Relaxed structures: P3121 Te(10-10) on P4/nmm PbClF(001)

4 cells of Te(10-10) on 6 of PbClF(001), with [0001] along [110]; the film is strained by −2.9% and −2.9% in the plane and +4.3% along its normal. The learned potential PET-MAD placed the film on the substrate, for up to three pairs of terminations. DFT then relaxed up to 6 Å on each side of the interface, with the rest of the substrate held and the rest of the film rigid, and the same atoms of each slab alone.

The interface (Cl36F36Pb36Te72), relaxed in r2SCAN+rVV10:
180
Lattice="4.0876 4.0876 0 -12.2628 12.2628 0 0 0 60.48" pbc="T T F"
Cl -2.038 4.093 7.725
Cl 2.05 4.093 7.725
Cl -6.126 8.18 7.725
Cl -2.038 8.18 7.725
Cl -10.213 12.268 7.725
Cl -6.126 12.268 7.725
Pb -0.006 2.035 8.811
Pb -4.094 6.123 8.811
Pb -0.006 6.123 8.811
Pb -8.181 10.211 8.811
Pb -4.094 10.211 8.811
Pb -8.181 14.298 8.811
F 0.001 0.006 10.307
F -2.042 2.047 10.304
F 2.046 2.047 10.304
F -4.086 4.093 10.307
F 0.001 4.093 10.307
F -6.129 6.135 10.304
F -2.042 6.135 10.304
F -8.174 8.181 10.307
F -4.086 8.181 10.307
F -10.217 10.223 10.304
F -6.129 10.223 10.304
F -8.174 12.268 10.307
Pb -2.044 4.089 11.789
Pb 2.044 4.089 11.789
Pb -6.131 8.177 11.789
Pb -2.044 8.177 11.789
Pb -10.219 12.264 11.789
Pb -6.131 12.264 11.789
Cl 0 2.044 12.856
Cl -4.088 6.131 12.856
Cl 0 6.131 12.856
Cl -8.175 10.219 12.856
Cl -4.088 10.219 12.856
Cl -8.175 14.306 12.856
Cl -2.044 4.088 14.997
Cl 2.044 4.088 14.997
Cl -6.131 8.175 14.997
Cl -2.044 8.175 14.997
Cl -10.219 12.263 14.997
Cl -6.131 12.263 14.997
Pb 0 2.044 16.043
Pb -4.088 6.131 16.043
Pb 0 6.131 16.043
Pb -8.175 10.219 16.043
Pb -4.088 10.219 16.043
Pb -8.175 14.306 16.043
F 0 0 17.524
F -2.044 2.044 17.524
F 2.044 2.044 17.524
F -4.088 4.088 17.524
F 0 4.088 17.524
F -6.131 6.131 17.524
F -2.044 6.131 17.524
F -8.175 8.175 17.524
F -4.088 8.175 17.524
F -10.219 10.219 17.524
F -6.131 10.219 17.524
F -8.175 12.263 17.524
Pb -2.044 4.088 19.005
Pb 2.044 4.088 19.005
Pb -6.131 8.175 19.005
Pb -2.044 8.175 19.005
Pb -10.219 12.263 19.005
Pb -6.131 12.263 19.005
Cl 0 2.044 20.05
Cl -4.088 6.131 20.05
Cl 0 6.131 20.05
Cl -8.175 10.219 20.05
Cl -4.088 10.219 20.05
Cl -8.175 14.306 20.05
Cl -2.044 4.088 22.191
Cl 2.044 4.088 22.191
Cl -6.131 8.175 22.191
Cl -2.044 8.175 22.191
Cl -10.219 12.263 22.191
Cl -6.131 12.263 22.191
Pb 0.009 2.047 23.238
Pb -4.08 6.141 23.231
Pb 0 6.13 23.237
Pb -8.183 10.222 23.246
Pb -4.104 10.214 23.244
Pb -8.182 14.291 23.249
F -2.033 2.047 24.723
F 2.043 2.045 24.731
F -4.08 4.1 24.703
F 0.016 4.092 24.722
F 4.08 4.085 24.73
F -6.128 6.135 24.72
F -2.038 6.145 24.71
F -4.089 8.172 24.722
F -6.147 10.208 24.719
F -8.195 12.254 24.725
F -4.094 12.26 24.718
F -6.142 14.302 24.719
Pb -2.06 4.078 26.177
Pb 2.055 4.088 26.202
Pb -6.146 8.161 26.18
Pb -2.044 8.177 26.194
Pb -10.233 12.253 26.2
Pb -6.135 12.267 26.232
Cl -4.091 6.106 27.245
Cl 0.08 6.218 27.211
Cl -8.26 10.152 27.225
Cl -4.055 10.284 27.246
Cl -0.055 2.021 27.284
Cl -8.129 14.296 27.254
Te -7.235 11.516 30.148
Te -4.133 8.267 30.216
Te 1.782 2.349 30.314
Te -1.266 5.237 30.389
Te -7.404 8.858 31.132
Te -10.532 11.907 31.159
Te -4.407 5.69 31.33
Te -1.401 2.603 31.361
Te -5.948 12.841 32.218
Te -3.016 9.762 32.288
Te 3.227 3.562 32.35
Te 0.043 6.619 32.438
Te 0.177 3.696 34.278
Te -2.923 6.788 34.291
Te -5.965 9.847 34.292
Te -8.999 12.891 34.278
Te 0.022 1.061 35.336
Te -3.044 4.127 35.336
Te -6.11 7.192 35.336
Te -9.175 10.258 35.336
Te 1.49 5.039 36.396
Te -1.575 8.105 36.396
Te -4.641 11.171 36.396
Te -7.707 14.236 36.396
Te 1.661 2.16 38.317
Te -1.405 5.225 38.317
Te -4.47 8.291 38.317
Te -7.536 11.357 38.317
Te -1.511 2.594 39.371
Te -4.577 5.659 39.371
Te -7.643 8.725 39.371
Te -10.708 11.791 39.371
Te 3.023 3.506 40.432
Te -0.042 6.572 40.432
Te -3.108 9.638 40.432
Te -6.174 12.703 40.432
Te 0.128 3.692 42.352
Te -2.937 6.758 42.352
Te -6.003 9.824 42.352
Te -9.069 12.89 42.352
Te 0.022 1.061 43.407
Te -3.044 4.127 43.407
Te -6.11 7.192 43.407
Te -9.175 10.258 43.407
Te 1.49 5.039 44.468
Te -1.575 8.105 44.468
Te -4.641 11.171 44.468
Te -7.707 14.236 44.468
Te 1.661 2.16 46.388
Te -1.405 5.225 46.388
Te -4.47 8.291 46.388
Te -7.536 11.357 46.388
Te -1.511 2.594 47.443
Te -4.577 5.659 47.443
Te -7.643 8.725 47.443
Te -10.708 11.791 47.443
Te 3.002 3.46 48.505
Te -0.063 6.526 48.505
Te -3.129 9.592 48.505
Te -6.195 12.657 48.505
Te -0.028 3.487 50.535
Te -3.093 6.553 50.535
Te -6.159 9.618 50.535
Te -9.225 12.684 50.535
Te -0.152 0.858 51.665
Te -3.218 3.923 51.665
Te -6.284 6.989 51.665
Te -9.349 10.055 51.665
Te 1.314 4.766 52.642
Te -1.752 7.832 52.642
Te -4.817 10.897 52.642
Te -7.883 13.963 52.642

The strained slab of P3121 Te(10-10) alone (Te72), relaxed in r2SCAN+rVV10:
72
Lattice="4.0876 4.0876 0 -12.2628 12.2628 0 0 0 35.84" pbc="T T F"
Te 1.847 2.284 6.729
Te -1.219 5.351 6.728
Te -4.285 8.416 6.729
Te -7.35 11.483 6.729
Te -1.384 2.717 7.722
Te -4.45 5.782 7.721
Te -7.515 8.849 7.723
Te -10.582 11.913 7.721
Te 3.131 3.63 8.8
Te 0.066 6.694 8.8
Te -3.001 9.761 8.8
Te -6.065 12.826 8.8
Te 0.111 3.705 10.815
Te -2.954 6.771 10.815
Te -6.02 9.837 10.816
Te -9.086 12.902 10.815
Te -0.052 1.058 11.868
Te -3.118 4.123 11.868
Te -6.183 7.189 11.868
Te -9.249 10.255 11.868
Te 1.417 5.036 12.928
Te -1.649 8.101 12.928
Te -4.715 11.167 12.928
Te -7.78 14.233 12.928
Te 1.588 2.156 14.849
Te -1.478 5.222 14.849
Te -4.544 8.288 14.849
Te -7.609 11.353 14.849
Te -1.585 2.59 15.903
Te -4.65 5.656 15.903
Te -7.716 8.722 15.903
Te -10.782 11.787 15.903
Te 2.95 3.503 16.964
Te -0.116 6.569 16.964
Te -3.182 9.634 16.964
Te -6.247 12.7 16.964
Te 0.055 3.689 18.884
Te -3.011 6.755 18.884
Te -6.077 9.82 18.884
Te -9.142 12.886 18.884
Te -0.052 1.058 19.939
Te -3.118 4.123 19.939
Te -6.183 7.189 19.939
Te -9.249 10.255 19.939
Te 1.417 5.036 20.999
Te -1.649 8.101 20.999
Te -4.715 11.167 20.999
Te -7.78 14.233 20.999
Te 1.588 2.156 22.92
Te -1.478 5.222 22.92
Te -4.544 8.288 22.92
Te -7.609 11.353 22.92
Te -1.585 2.59 23.975
Te -4.65 5.656 23.975
Te -7.716 8.722 23.975
Te -10.782 11.787 23.975
Te 2.929 3.457 25.037
Te -0.137 6.522 25.037
Te -3.203 9.588 25.037
Te -6.268 12.654 25.037
Te -0.101 3.483 27.067
Te -3.167 6.549 27.067
Te -6.232 9.615 27.067
Te -9.298 12.681 27.067
Te -0.226 0.854 28.197
Te -3.291 3.92 28.197
Te -6.357 6.986 28.197
Te -9.423 10.051 28.197
Te 1.241 4.763 29.174
Te -1.825 7.828 29.174
Te -4.891 10.894 29.174
Te -7.956 13.96 29.174
